Relaxed structures: CsCaP

Biaxial strain was applied to CsCaP in the (001) plane. Positive strain is tensile. Indices refer to the conventional cell of the ordered crystal (P4/nmm). The atoms and the rest of the lattice relaxed, so that the only stress is the imposed one.

CsCaP (P4/nmm), relaxed in BEEF-vdW (VASP):
{"group": "P4/nmm", "origin": 2, "cell": {"a": 5.113, "c": 8.231}, "sites": [["Ca", "2a", 0.25, 0.75, 0], ["Cs", "2c", 0.25, 0.25, 0.6285], ["P", "2c", 0.25, 0.25, 0.1709]]}

CsCaP (P4/nmm), relaxed in optB88-vdW (SIESTA):
{"group": "P4/nmm", "origin": 2, "cell": {"a": 5.049, "c": 8.079}, "sites": [["Ca", "2a", 0.25, 0.75, 0], ["Cs", "2c", 0.25, 0.25, 0.6273], ["P", "2c", 0.25, 0.25, 0.1776]]}

CsCaP (P4/nmm), -1% biaxial strain in the (001) plane, relaxed in r2SCAN (our DFT code):
{"group": "P4/nmm", "origin": 2, "cell": {"a": 5.032, "c": 8.172}, "sites": [["Ca", "2a", 0.25, 0.75, 0], ["Cs", "2c", 0.25, 0.25, 0.6256], ["P", "2c", 0.25, 0.25, 0.1742]]}

CsCaP (P4/nmm), -1% biaxial strain in the (001) plane, relaxed in PBEsol (our DFT code):
{"group": "P4/nmm", "origin": 2, "cell": {"a": 4.977, "c": 8.002}, "sites": [["Ca", "2a", 0.25, 0.75, 0], ["Cs", "2c", 0.25, 0.25, 0.6256], ["P", "2c", 0.25, 0.25, 0.1774]]}

CsCaP (P4/nmm), -1% biaxial strain in the (001) plane, relaxed in BEEF-vdW (VASP):
{"group": "P4/nmm", "origin": 2, "cell": {"a": 5.061, "c": 8.307}, "sites": [["Ca", "2a", 0.25, 0.75, 0], ["Cs", "2c", 0.25, 0.25, 0.6291], ["P", "2c", 0.25, 0.25, 0.1728]]}

CsCaP (P4/nmm), -1% biaxial strain in the (001) plane, relaxed in r2SCAN+D4 (our DFT code):
{"group": "P4/nmm", "origin": 2, "cell": {"a": 5.016, "c": 8.146}, "sites": [["Ca", "2a", 0.25, 0.75, 0], ["Cs", "2c", 0.25, 0.25, 0.6251], ["P", "2c", 0.25, 0.25, 0.1751]]}

CsCaP (P4/nmm), -1% biaxial strain in the (001) plane, relaxed in optB88-vdW (SIESTA):
{"group": "P4/nmm", "origin": 2, "cell": {"a": 4.999, "c": 8.15}, "sites": [["Ca", "2a", 0.25, 0.75, 0], ["Cs", "2c", 0.25, 0.25, 0.6272], ["P", "2c", 0.25, 0.25, 0.1796]]}

CsCaP (P4/nmm), -0.5% biaxial strain in the (001) plane, relaxed in r2SCAN (our DFT code):
{"group": "P4/nmm", "origin": 2, "cell": {"a": 5.057, "c": 8.136}, "sites": [["Ca", "2a", 0.25, 0.75, 0], ["Cs", "2c", 0.25, 0.25, 0.6255], ["P", "2c", 0.25, 0.25, 0.1732]]}

CsCaP (P4/nmm), -0.5% biaxial strain in the (001) plane, relaxed in PBEsol (our DFT code):
{"group": "P4/nmm", "origin": 2, "cell": {"a": 5.002, "c": 7.968}, "sites": [["Ca", "2a", 0.25, 0.75, 0], ["Cs", "2c", 0.25, 0.25, 0.6256], ["P", "2c", 0.25, 0.25, 0.1762]]}

CsCaP (P4/nmm), -0.5% biaxial strain in the (001) plane, relaxed in BEEF-vdW (VASP):
{"group": "P4/nmm", "origin": 2, "cell": {"a": 5.087, "c": 8.269}, "sites": [["Ca", "2a", 0.25, 0.75, 0], ["Cs", "2c", 0.25, 0.25, 0.6288], ["P", "2c", 0.25, 0.25, 0.1718]]}

CsCaP (P4/nmm), -0.5% biaxial strain in the (001) plane, relaxed in r2SCAN+D4 (our DFT code):
{"group": "P4/nmm", "origin": 2, "cell": {"a": 5.041, "c": 8.111}, "sites": [["Ca", "2a", 0.25, 0.75, 0], ["Cs", "2c", 0.25, 0.25, 0.6251], ["P", "2c", 0.25, 0.25, 0.174]]}

CsCaP (P4/nmm), -0.5% biaxial strain in the (001) plane, relaxed in optB88-vdW (SIESTA):
{"group": "P4/nmm", "origin": 2, "cell": {"a": 5.025, "c": 8.114}, "sites": [["Ca", "2a", 0.25, 0.75, 0], ["Cs", "2c", 0.25, 0.25, 0.6273], ["P", "2c", 0.25, 0.25, 0.1786]]}

CsCaP (P4/nmm), +0.5% biaxial strain in the (001) plane, relaxed in r2SCAN (our DFT code):
{"group": "P4/nmm", "origin": 2, "cell": {"a": 5.108, "c": 8.067}, "sites": [["Ca", "2a", 0.25, 0.75, 0], ["Cs", "2c", 0.25, 0.25, 0.6254], ["P", "2c", 0.25, 0.25, 0.171]]}

CsCaP (P4/nmm), +0.5% biaxial strain in the (001) plane, relaxed in PBEsol (our DFT code):
{"group": "P4/nmm", "origin": 2, "cell": {"a": 5.052, "c": 7.902}, "sites": [["Ca", "2a", 0.25, 0.75, 0], ["Cs", "2c", 0.25, 0.25, 0.6256], ["P", "2c", 0.25, 0.25, 0.1738]]}

CsCaP (P4/nmm), +0.5% biaxial strain in the (001) plane, relaxed in BEEF-vdW (VASP):
{"group": "P4/nmm", "origin": 2, "cell": {"a": 5.138, "c": 8.196}, "sites": [["Ca", "2a", 0.25, 0.75, 0], ["Cs", "2c", 0.25, 0.25, 0.6283], ["P", "2c", 0.25, 0.25, 0.1698]]}

CsCaP (P4/nmm), +0.5% biaxial strain in the (001) plane, relaxed in r2SCAN+D4 (our DFT code):
{"group": "P4/nmm", "origin": 2, "cell": {"a": 5.092, "c": 8.042}, "sites": [["Ca", "2a", 0.25, 0.75, 0], ["Cs", "2c", 0.25, 0.25, 0.625], ["P", "2c", 0.25, 0.25, 0.1718]]}

CsCaP (P4/nmm), +0.5% biaxial strain in the (001) plane, relaxed in optB88-vdW (SIESTA):
{"group": "P4/nmm", "origin": 2, "cell": {"a": 5.075, "c": 8.044}, "sites": [["Ca", "2a", 0.25, 0.75, 0], ["Cs", "2c", 0.25, 0.25, 0.6274], ["P", "2c", 0.25, 0.25, 0.1765]]}

CsCaP (P4/nmm), +1% biaxial strain in the (001) plane, relaxed in r2SCAN (our DFT code):
{"group": "P4/nmm", "origin": 2, "cell": {"a": 5.134, "c": 8.034}, "sites": [["Ca", "2a", 0.25, 0.75, 0], ["Cs", "2c", 0.25, 0.25, 0.6254], ["P", "2c", 0.25, 0.25, 0.1698]]}

CsCaP (P4/nmm), +1% biaxial strain in the (001) plane, relaxed in PBEsol (our DFT code):
{"group": "P4/nmm", "origin": 2, "cell": {"a": 5.077, "c": 7.869}, "sites": [["Ca", "2a", 0.25, 0.75, 0], ["Cs", "2c", 0.25, 0.25, 0.6255], ["P", "2c", 0.25, 0.25, 0.1725]]}

CsCaP (P4/nmm), +1% biaxial strain in the (001) plane, relaxed in BEEF-vdW (VASP):
{"group": "P4/nmm", "origin": 2, "cell": {"a": 5.163, "c": 8.161}, "sites": [["Ca", "2a", 0.25, 0.75, 0], ["Cs", "2c", 0.25, 0.25, 0.628], ["P", "2c", 0.25, 0.25, 0.1687]]}

CsCaP (P4/nmm), +1% biaxial strain in the (001) plane, relaxed in r2SCAN+D4 (our DFT code):
{"group": "P4/nmm", "origin": 2, "cell": {"a": 5.117, "c": 8.009}, "sites": [["Ca", "2a", 0.25, 0.75, 0], ["Cs", "2c", 0.25, 0.25, 0.625], ["P", "2c", 0.25, 0.25, 0.1706]]}

CsCaP (P4/nmm), +1% biaxial strain in the (001) plane, relaxed in optB88-vdW (SIESTA):
{"group": "P4/nmm", "origin": 2, "cell": {"a": 5.1, "c": 8.009}, "sites": [["Ca", "2a", 0.25, 0.75, 0], ["Cs", "2c", 0.25, 0.25, 0.6274], ["P", "2c", 0.25, 0.25, 0.1754]]}

CsCaP (P4/nmm), +1% biaxial strain in the (001) plane, other dimensions held, relaxed in r2SCAN (our DFT code):
{"group": "P4/nmm", "origin": 2, "cell": {"a": 5.134, "c": 8.102}, "sites": [["Ca", "2a", 0.25, 0.75, 0], ["Cs", "2c", 0.25, 0.25, 0.626], ["P", "2c", 0.25, 0.25, 0.1695]]}

CsCaP (P4/nmm), +1% biaxial strain in the (001) plane, other dimensions held, relaxed in PBEsol (our DFT code):
{"group": "P4/nmm", "origin": 2, "cell": {"a": 5.077, "c": 7.935}, "sites": [["Ca", "2a", 0.25, 0.75, 0], ["Cs", "2c", 0.25, 0.25, 0.626], ["P", "2c", 0.25, 0.25, 0.1723]]}

CsCaP (P4/nmm), +1% biaxial strain in the (001) plane, other dimensions held, relaxed in BEEF-vdW (VASP):
{"group": "P4/nmm", "origin": 2, "cell": {"a": 5.163, "c": 8.235}, "sites": [["Ca", "2a", 0.25, 0.75, 0], ["Cs", "2c", 0.25, 0.25, 0.629], ["P", "2c", 0.25, 0.25, 0.1682]]}

CsCaP (P4/nmm), +1% biaxial strain in the (001) plane, other dimensions held, relaxed in r2SCAN+D4 (our DFT code):
{"group": "P4/nmm", "origin": 2, "cell": {"a": 5.117, "c": 8.076}, "sites": [["Ca", "2a", 0.25, 0.75, 0], ["Cs", "2c", 0.25, 0.25, 0.6255], ["P", "2c", 0.25, 0.25, 0.1704]]}

CsCaP (P4/nmm), +1% biaxial strain in the (001) plane, other dimensions held, relaxed in optB88-vdW (SIESTA):
{"group": "P4/nmm", "origin": 2, "cell": {"a": 5.1, "c": 8.079}, "sites": [["Ca", "2a", 0.25, 0.75, 0], ["Cs", "2c", 0.25, 0.25, 0.6279], ["P", "2c", 0.25, 0.25, 0.1752]]}
